Relaxed crystal structures

Ba2NiVS6 (P-3m1), relaxed in PBEsol:
{"group": "P-3m1", "cell": {"a": 6.543, "c": 5.519}, "sites": [["V", "1a", 0, 0, 0], ["Ni", "1b", 0, 0, 0.5], ["Ba", "2d", "1/3", "2/3", 0.7324], ["S", "6i", 0.1635, 0.327, 0.2587]]}

Tl2Ni2VS4 (C222), relaxed in PBEsol:
{"group": "C222", "cell": {"a": 5.281, "b": 12.661, "c": 5.282}, "sites": [["V", "2a", 0, 0, 0], ["Ni", "2b", 0, 0.5, 0], ["Ni", "2d", 0, 0, 0.5], ["Tl", "4k", 0.25, 0.25, 0.7552], ["S", "8l", 0.2454, 0.0944, 0.2455]]}

Ni2VS4 (I-42m), relaxed in PBEsol:
{"group": "I-42m", "cell": {"a": 5.351, "c": 9.405}, "sites": [["V", "2a", 0, 0, 0], ["Ni", "4c", 0, 0.5, 0], ["S", "8i", 0.2537, 0.2537, 0.1104]]}
